Relaxed structures from a DFT study of Si on Co's site at the prismatic ⟨a⟩ edge dislocation in Co (P63/mmc)

They can include metastable forms and reference structures, such as a clean host or a free molecule. Learned potentials proposed many of the starting structures, and made any amorphous part.

The defect in the dipole's cell (Co647Si, net moment 1069.7 μB), relaxed in RPBE with the first 414 atoms held:
648
Lattice="34.2018 0 0 1.196 26.1624 0 0 0 8.156" pbc="T T T"
Co 23.13 1.136 0.001
Co 25.724 1.114 0.001
Co 20.522 1.218 0.001
Co 28.325 1.156 0.001
Co 30.947 1.248 0.001
Co 17.907 1.325 0.001
Co 15.282 1.448 0.001
Co 33.582 1.363 0.001
Co 2.027 1.491 0.001
Co 4.681 1.609 0.001
Co 12.645 1.569 0.001
Co 7.336 1.68 0.001
Co 10.004 1.654 0.001
Co 21.863 3.33 0.001
Co 24.433 3.286 0.001
Co 27.003 3.29 0.001
Co 29.584 3.343 0.001
Co 19.279 3.416 0.001
Co 32.184 3.433 0.001
Co 0.604 3.548 0.001
Co 16.681 3.523 0.001
Co 14.055 3.643 0.001
Co 3.256 3.677 0.001
Co 5.948 3.788 0.001
Co 8.689 3.794 0.001
Co 11.393 3.764 0.001
Co 20.625 5.539 0.001
Co 23.17 5.476 0.001
Co 25.712 5.454 0
Co 28.258 5.478 0
Co 30.814 5.542 0
Co 18.069 5.632 0.001
Co 33.387 5.639 0
Co 15.489 5.74 0.001
Co 1.791 5.756 0
Co 4.462 5.893 0
Co 12.86 5.859 0.001
Co 7.307 5.96 0.001
Co 10.089 5.976 0.001
Co 16.964 7.889 0.001
Co 34.456 7.896 0.001
Co 14.511 8.026 0.001
Co 2.693 8.055 0.001
Co 12.108 8.194 0.001
Co 5.075 8.252 0.001
Co 7.418 8.374 0.002
Co 9.756 8.363 0.001
Co 1.332 10.203 0.001
Co 15.864 10.191 0.001
Co 13.442 10.341 0.001
Co 3.75 10.373 0.001
Co 6.172 10.517 0.001
Co 11.025 10.488 0.001
Co 8.597 10.565 0.001
Co 2.466 12.515 0.001
Co 14.72 12.501 0.001
Co 4.905 12.645 0.001
Co 12.286 12.629 0.001
Co 7.365 12.718 0.001
Co 9.833 12.71 0.001
Co 3.648 14.791 0.001
Co 13.531 14.785 0.001
Co 6.114 14.875 0.001
Co 8.594 14.902 0.001
Co 11.071 14.87 0.001
Co 2.369 16.935 0.001
Co 14.794 16.94 0.001
Co 4.845 17.024 0.001
Co 12.322 17.026 0.001
Co 7.337 17.072 0.001
Co 9.833 17.072 0.001
Co 1.031 19.062 0.001
Co 16.109 19.079 0.001
Co 3.535 19.158 0.001
Co 6.054 19.223 0.001
Co 8.577 19.248 0.001
Co 11.097 19.229 0.001
Co 13.61 19.169 0.001
Co 2.163 21.256 0.001
Co 4.732 21.344 0.001
Co 14.95 21.284 0.001
Co 7.291 21.399 0.001
Co 9.845 21.406 0.001
Co 12.396 21.365 0.001
Co 18.925 23.246 0.001
Co 32.335 23.191 0.001
Co 34.966 23.315 0.001
Co 3.377 23.429 0.001
Co 16.319 23.366 0.001
Co 5.975 23.517 0.001
Co 11.141 23.542 0.001
Co 13.726 23.47 0.001
Co 8.561 23.56 0.001
Co 30.901 25.236 0.001
Co 20.338 25.301 0.001
Co 17.711 25.425 0.001
Co 33.546 25.354 0.001
Co 1.986 25.481 0.001
Co 15.089 25.548 0.001
Co 4.62 25.599 0.001
Co 12.473 25.646 0.001
Co 7.243 25.683 0.001
Co 9.857 25.705 0.001
Co 21.805 0.52 2.04
Co 24.421 0.459 2.04
Co 27.035 0.479 2.04
Co 19.189 0.621 2.04
Co 29.657 0.562 2.04
Co 16.566 0.744 2.04
Co 32.291 0.679 2.04
Co 0.731 0.806 2.04
Co 3.376 0.924 2.04
Co 13.939 0.867 2.04
Co 6.025 1.021 2.04
Co 8.662 1.047 2.04
Co 11.309 0.97 2.04
Co 23.138 2.623 2.04
Co 25.718 2.604 2.04
Co 28.304 2.644 2.04
Co 20.552 2.698 2.04
Co 30.901 2.732 2.04
Co 17.96 2.802 2.04
Co 33.513 2.845 2.04
Co 15.352 2.922 2.04
Co 1.942 2.969 2.04
Co 12.724 3.042 2.04
Co 4.597 3.087 2.04
Co 10.064 3.137 2.04
Co 7.308 3.195 2.04
Co 21.884 4.802 2.04
Co 24.435 4.759 2.039
Co 26.988 4.764 2.04
Co 29.547 4.817 2.04
Co 19.329 4.884 2.04
Co 32.116 4.905 2.04
Co 0.498 5.011 2.04
Co 16.766 4.986 2.04
Co 3.113 5.12 2.04
Co 14.178 5.092 2.04
Co 5.794 5.2 2.04
Co 8.76 5.176 2.04
Co 11.54 5.184 2.04
Co 18.172 7.089 2.04
Co 33.251 7.098 2.04
Co 1.523 7.213 2.04
Co 15.695 7.195 2.04
Co 3.937 7.349 2.04
Co 13.263 7.314 2.04
Co 10.896 7.438 2.04
Co 6.281 7.463 2.041
Co 8.582 7.479 2.041
Co 17.037 9.339 2.04
Co 34.367 9.346 2.04
Co 2.593 9.495 2.04
Co 14.605 9.47 2.04
Co 12.192 9.616 2.04
Co 5.001 9.655 2.04
Co 9.791 9.741 2.04
Co 7.399 9.761 2.041
Co 1.31 11.644 2.04
Co 15.879 11.634 2.04
Co 3.734 11.798 2.04
Co 13.454 11.774 2.04
Co 6.161 11.919 2.04
Co 11.028 11.897 2.04
Co 8.596 11.958 2.04
Co 14.705 13.942 2.04
Co 2.472 13.952 2.04
Co 4.911 14.076 2.04
Co 7.362 14.142 2.04
Co 9.819 14.136 2.04
Co 12.267 14.062 2.04
Co 3.635 16.233 2.04
Co 13.528 16.227 2.04
Co 6.105 16.314 2.04
Co 8.584 16.34 2.04
Co 11.061 16.309 2.04
Co 2.308 18.386 2.04
Co 14.834 18.39 2.04
Co 4.811 18.475 2.04
Co 7.321 18.523 2.04
Co 9.83 18.522 2.04
Co 12.336 18.475 2.04
Co 16.21 20.536 2.04
Co 35.093 20.521 2.04
Co 3.465 20.619 2.04
Co 13.654 20.628 2.04
Co 6.022 20.685 2.04
Co 8.568 20.71 2.04
Co 11.11 20.689 2.04
Co 17.597 22.646 2.04
Co 33.674 22.612 2.04
Co 2.094 22.727 2.04
Co 4.695 22.818 2.04
Co 12.416 22.836 2.04
Co 14.999 22.752 2.04
Co 7.276 22.873 2.04
Co 9.846 22.879 2.04
Co 18.995 24.721 2.04
Co 32.25 24.669 2.04
Co 16.37 24.843 2.04
Co 34.897 24.797 2.04
Co 3.33 24.912 2.04
Co 5.953 25.005 2.04
Co 8.555 25.049 2.04
Co 11.148 25.03 2.04
Co 13.756 24.95 2.04
Co 23.13 1.136 4.079
Co 25.724 1.114 4.079
Co 20.522 1.218 4.079
Co 28.325 1.156 4.079
Co 30.947 1.248 4.079
Co 17.907 1.325 4.079
Co 15.282 1.448 4.079
Co 33.582 1.363 4.079
Co 2.027 1.491 4.079
Co 4.681 1.609 4.079
Co 12.645 1.569 4.079
Co 7.336 1.68 4.079
Co 10.004 1.654 4.079
Co 21.863 3.33 4.079
Co 24.433 3.286 4.079
Co 27.003 3.29 4.079
Co 29.584 3.343 4.079
Co 19.279 3.416 4.079
Co 32.184 3.433 4.079
Co 0.604 3.548 4.078
Co 16.681 3.523 4.079
Co 14.055 3.643 4.079
Co 3.256 3.677 4.079
Co 5.948 3.788 4.079
Co 8.689 3.794 4.079
Co 11.393 3.764 4.079
Co 20.625 5.539 4.079
Co 23.17 5.476 4.079
Co 25.712 5.454 4.078
Co 28.258 5.478 4.078
Co 30.814 5.542 4.078
Co 18.069 5.632 4.079
Co 33.387 5.639 4.078
Co 15.489 5.74 4.079
Co 1.791 5.756 4.078
Co 4.462 5.893 4.078
Co 12.86 5.859 4.079
Co 7.307 5.96 4.079
Co 10.089 5.976 4.079
Co 16.964 7.889 4.079
Co 34.456 7.897 4.079
Co 14.511 8.026 4.079
Co 2.693 8.055 4.079
Co 12.108 8.194 4.079
Co 5.075 8.252 4.079
Co 7.418 8.374 4.08
Co 9.756 8.363 4.079
Co 1.332 10.203 4.079
Co 15.864 10.191 4.079
Co 13.442 10.341 4.079
Co 3.75 10.373 4.079
Co 6.172 10.517 4.079
Co 11.025 10.488 4.079
Co 8.597 10.565 4.079
Co 2.466 12.515 4.079
Co 14.72 12.501 4.079
Co 4.905 12.645 4.079
Co 12.286 12.629 4.079
Co 7.365 12.718 4.079
Co 9.833 12.71 4.079
Co 3.648 14.791 4.079
Co 13.531 14.785 4.079
Co 6.114 14.875 4.079
Co 8.594 14.902 4.079
Co 11.071 14.87 4.079
Co 2.369 16.935 4.079
Co 14.794 16.94 4.079
Co 4.845 17.024 4.079
Co 12.322 17.026 4.079
Co 7.337 17.072 4.079
Co 9.833 17.072 4.079
Co 1.031 19.062 4.079
Co 16.109 19.079 4.079
Co 3.535 19.158 4.079
Co 6.054 19.223 4.079
Co 8.577 19.248 4.079
Co 11.097 19.229 4.079
Co 13.61 19.169 4.079
Co 2.163 21.256 4.079
Co 4.732 21.344 4.079
Co 14.95 21.284 4.079
Co 7.291 21.399 4.079
Co 9.845 21.406 4.079
Co 12.396 21.365 4.079
Co 18.925 23.246 4.079
Co 32.335 23.191 4.079
Co 34.966 23.315 4.079
Co 3.377 23.429 4.079
Co 16.319 23.366 4.079
Co 5.975 23.517 4.079
Co 11.141 23.542 4.079
Co 13.726 23.47 4.079
Co 8.561 23.56 4.079
Co 30.901 25.236 4.079
Co 20.338 25.301 4.079
Co 17.711 25.425 4.079
Co 33.546 25.354 4.079
Co 1.986 25.481 4.079
Co 15.089 25.548 4.079
Co 4.62 25.599 4.079
Co 12.473 25.646 4.079
Co 7.243 25.683 4.079
Co 9.857 25.705 4.079
Co 21.805 0.52 6.118
Co 24.421 0.459 6.118
Co 27.035 0.479 6.118
Co 19.189 0.621 6.118
Co 29.657 0.562 6.118
Co 16.566 0.744 6.118
Co 32.291 0.679 6.118
Co 0.731 0.806 6.118
Co 3.376 0.924 6.118
Co 13.939 0.867 6.118
Co 6.025 1.021 6.118
Co 8.662 1.047 6.118
Co 11.309 0.97 6.118
Co 23.138 2.623 6.118
Co 25.718 2.604 6.118
Co 28.304 2.644 6.118
Co 20.552 2.698 6.118
Co 30.901 2.732 6.118
Co 17.96 2.802 6.118
Co 33.513 2.845 6.118
Co 15.352 2.922 6.118
Co 1.942 2.969 6.118
Co 12.724 3.042 6.118
Co 4.597 3.087 6.118
Co 10.064 3.137 6.118
Co 7.308 3.195 6.118
Co 21.884 4.802 6.118
Co 24.435 4.759 6.117
Co 26.988 4.764 6.118
Co 29.547 4.817 6.118
Co 19.329 4.884 6.118
Co 32.116 4.905 6.118
Co 0.498 5.011 6.118
Co 16.766 4.986 6.118
Co 3.113 5.12 6.118
Co 14.178 5.092 6.118
Co 5.794 5.2 6.118
Co 8.76 5.176 6.118
Co 11.54 5.184 6.118
Co 18.172 7.089 6.118
Co 33.251 7.098 6.118
Co 1.523 7.213 6.118
Co 15.695 7.195 6.118
Co 3.937 7.349 6.118
Co 13.263 7.314 6.118
Co 10.896 7.438 6.118
Co 6.281 7.463 6.119
Co 8.582 7.479 6.119
Co 17.037 9.339 6.118
Co 34.367 9.346 6.118
Co 2.593 9.495 6.118
Co 14.605 9.47 6.118
Co 12.192 9.616 6.118
Co 5.001 9.655 6.118
Co 9.791 9.741 6.118
Co 7.399 9.761 6.119
Co 1.31 11.644 6.118
Co 15.879 11.634 6.118
Co 3.734 11.798 6.118
Co 13.454 11.774 6.118
Co 6.161 11.919 6.118
Co 11.028 11.897 6.118
Co 8.596 11.958 6.118
Co 14.705 13.942 6.118
Co 2.472 13.952 6.118
Co 4.911 14.076 6.118
Co 7.362 14.142 6.118
Co 9.819 14.136 6.118
Co 12.267 14.062 6.118
Co 3.635 16.233 6.118
Co 13.528 16.227 6.118
Co 6.105 16.314 6.118
Co 8.584 16.34 6.118
Co 11.061 16.309 6.118
Co 2.308 18.386 6.118
Co 14.834 18.39 6.118
Co 4.811 18.475 6.118
Co 7.321 18.523 6.118
Co 9.83 18.522 6.118
Co 12.336 18.475 6.118
Co 16.21 20.536 6.118
Co 35.093 20.521 6.118
Co 3.465 20.619 6.118
Co 13.654 20.628 6.118
Co 6.022 20.685 6.118
Co 8.568 20.71 6.118
Co 11.11 20.689 6.118
Co 17.597 22.646 6.118
Co 33.674 22.612 6.118
Co 2.094 22.727 6.118
Co 4.695 22.818 6.118
Co 12.416 22.836 6.118
Co 14.999 22.752 6.118
Co 7.276 22.873 6.118
Co 9.846 22.879 6.118
Co 18.995 24.721 6.118
Co 32.25 24.669 6.118
Co 16.37 24.843 6.118
Co 34.897 24.797 6.118
Co 3.33 24.912 6.118
Co 5.953 25.005 6.118
Co 8.555 25.049 6.118
Co 11.148 25.03 6.118
Co 13.756 24.95 6.118
Co 24.45 7.643 0.001
Co 26.961 7.641 0.001
Co 21.945 7.691 0.001
Co 29.471 7.687 0
Co 19.448 7.778 0.001
Co 31.973 7.775 0.001
Co 25.698 9.822 -0.001
Co 28.178 9.85 0.001
Co 20.754 9.941 0.001
Co 23.221 9.858 0.002
Co 30.648 9.929 0.001
Co 18.301 10.056 0.001
Co 33.101 10.051 0.001
Co 24.464 12.026 0.001
Co 26.92 12.018 0
Co 22.015 12.105 0
Co 29.373 12.085 0
Co 19.578 12.227 0.001
Co 31.812 12.208 0
Co 17.148 12.363 0.001
Co 34.24 12.36 0.001
Co 20.829 14.396 0
Co 30.55 14.363 0
Co 18.405 14.535 0.001
Co 32.973 14.516 0.001
Co 1.202 14.666 0.001
Co 15.973 14.668 0.001
Co 29.279 16.506 0.001
Co 22.095 16.553 0.002
Co 19.682 16.697 0.002
Co 31.687 16.663 0.002
Co 17.248 16.829 0.001
Co 34.117 16.813 0.001
Co 23.391 18.728 0.004
Co 28.002 18.7 0.004
Co 30.344 18.811 0
Co 21.022 18.854 0
Co 32.758 18.946 0.002
Co 18.588 18.972 0.002
Co 22.738 20.982 0
Co 25.509 20.992 0.002
Co 28.483 20.964 0
Co 31.164 21.04 0.001
Co 20.1 21.075 0.001
Co 33.78 21.149 0.001
Co 17.513 21.182 0.001
Co 24.211 23.032 0.001
Co 26.968 22.968 0.001
Co 21.553 23.126 0.001
Co 29.68 23.074 0.001
Co 25.616 25.118 0.001
Co 28.252 25.141 0.001
Co 22.967 25.198 0.001
Co 23.183 6.936 2.04
Co 25.704 6.916 2.039
Co 28.227 6.94 2.039
Co 20.671 6.999 2.04
Co 30.745 7.004 2.039
Co 21.96 9.142 2.04
Co 24.447 9.095 2.039
Co 26.945 9.094 2.039
Co 29.437 9.138 2.039
Co 19.488 9.228 2.04
Co 31.914 9.226 2.04
Co 23.217 11.309 2.039
Co 25.688 11.259 2.039
Co 28.163 11.299 2.039
Co 20.754 11.385 2.039
Co 30.633 11.372 2.039
Co 18.311 11.502 2.04
Co 33.08 11.495 2.04
Co 26.92 13.442 2.039
Co 22 13.542 2.039
Co 24.449 13.455 2.039
Co 29.375 13.519 2.039
Co 31.814 13.648 2.04
Co 19.566 13.67 2.04
Co 17.137 13.807 2.04
Co 34.244 13.801 2.04
Si 25.684 15.58 2.038
Co 28.089 15.646 2.039
Co 23.28 15.681 2.039
Co 20.86 15.828 2.039
Co 30.514 15.786 2.039
Co 18.425 15.979 2.04
Co 32.945 15.957 2.04
Co 1.179 16.109 2.04
Co 15.984 16.113 2.04
Co 24.547 17.81 2.039
Co 26.845 17.793 2.039
Co 29.198 17.908 2.039
Co 22.184 17.976 2.039
Co 19.778 18.143 2.04
Co 31.582 18.103 2.04
Co 17.32 18.279 2.04
Co 34.025 18.262 2.04
Co 24.182 20.184 2.04
Co 26.973 20.201 2.038
Co 21.415 20.308 2.039
Co 29.815 20.265 2.04
Co 18.789 20.428 2.04
Co 32.486 20.403 2.04
Co 22.883 22.402 2.04
Co 25.586 22.367 2.04
Co 28.327 22.373 2.04
Co 20.222 22.525 2.04
Co 31.02 22.483 2.04
Co 24.272 24.512 2.04
Co 26.94 24.482 2.04
Co 21.631 24.598 2.04
Co 29.596 24.552 2.04
Co 24.45 7.643 4.078
Co 26.961 7.641 4.078
Co 21.945 7.691 4.079
Co 29.471 7.687 4.078
Co 19.448 7.778 4.079
Co 31.973 7.775 4.079
Co 25.698 9.822 4.079
Co 28.178 9.85 4.077
Co 20.754 9.941 4.078
Co 23.221 9.859 4.077
Co 30.648 9.929 4.078
Co 18.301 10.056 4.079
Co 33.101 10.051 4.079
Co 24.464 12.027 4.077
Co 26.92 12.018 4.078
Co 22.015 12.105 4.079
Co 29.373 12.085 4.079
Co 19.578 12.227 4.079
Co 31.812 12.208 4.079
Co 17.148 12.363 4.079
Co 34.24 12.36 4.079
Co 25.688 14.201 4.096
Co 28.126 14.242 4.081
Co 23.251 14.268 4.08
Co 20.829 14.396 4.079
Co 30.55 14.363 4.079
Co 18.405 14.535 4.078
Co 32.973 14.516 4.078
Co 1.202 14.666 4.079
Co 15.973 14.668 4.079
Co 24.5 16.424 4.089
Co 26.878 16.402 4.09
Co 29.279 16.505 4.077
Co 22.095 16.553 4.077
Co 19.682 16.697 4.077
Co 31.687 16.663 4.077
Co 17.248 16.829 4.079
Co 34.117 16.813 4.079
Co 23.391 18.729 4.075
Co 25.703 18.697 4.107
Co 28.002 18.699 4.074
Co 30.344 18.811 4.08
Co 21.022 18.854 4.079
Co 32.758 18.946 4.078
Co 18.588 18.972 4.078
Co 22.738 20.982 4.08
Co 25.508 20.992 4.077
Co 28.483 20.964 4.08
Co 31.164 21.04 4.079
Co 20.1 21.075 4.079
Co 33.78 21.149 4.079
Co 17.513 21.182 4.079
Co 24.211 23.032 4.079
Co 26.967 22.968 4.079
Co 21.553 23.126 4.079
Co 29.68 23.074 4.079
Co 25.616 25.118 4.079
Co 28.252 25.141 4.079
Co 22.967 25.198 4.079
Co 23.183 6.936 6.118
Co 25.704 6.916 6.117
Co 28.227 6.939 6.117
Co 20.671 6.998 6.118
Co 30.746 7.004 6.117
Co 21.959 9.141 6.117
Co 24.447 9.092 6.117
Co 26.945 9.091 6.117
Co 29.438 9.138 6.117
Co 19.488 9.227 6.118
Co 31.914 9.225 6.118
Co 23.212 11.297 6.117
Co 25.688 11.26 6.117
Co 28.168 11.288 6.117
Co 20.752 11.383 6.118
Co 30.635 11.37 6.117
Co 18.31 11.501 6.118
Co 33.081 11.494 6.118
Co 26.914 13.443 6.117
Co 21.998 13.54 6.117
Co 24.453 13.452 6.117
Co 29.375 13.518 6.117
Co 31.817 13.646 6.118
Co 19.563 13.668 6.118
Co 17.136 13.806 6.118
Co 34.245 13.801 6.118
Co 25.685 15.597 6.117
Co 28.109 15.65 6.117
Co 23.258 15.683 6.116
Co 20.843 15.83 6.118
Co 30.53 15.788 6.117
Co 18.42 15.979 6.118
Co 32.95 15.957 6.118
Co 1.181 16.109 6.118
Co 15.982 16.113 6.118
Co 24.521 17.793 6.117
Co 26.871 17.781 6.117
Co 29.212 17.909 6.117
Co 22.172 17.978 6.117
Co 19.77 18.144 6.118
Co 31.591 18.104 6.118
Co 17.317 18.279 6.118
Co 34.028 18.263 6.118
Co 24.187 20.182 6.118
Co 26.969 20.2 6.117
Co 21.415 20.311 6.118
Co 29.813 20.268 6.118
Co 18.788 20.429 6.118
Co 32.487 20.404 6.118
Co 22.884 22.402 6.118
Co 25.587 22.368 6.118
Co 28.327 22.375 6.118
Co 20.221 22.526 6.118
Co 31.021 22.483 6.118
Co 24.273 24.512 6.118
Co 26.94 24.483 6.118
Co 21.632 24.598 6.118
Co 29.596 24.552 6.118
Co 25.688 14.2 8.138
Co 24.5 16.424 8.144
Co 26.878 16.401 8.144
Co 25.703 18.696 8.126
Co 28.126 14.242 8.153
Co 23.251 14.268 8.153
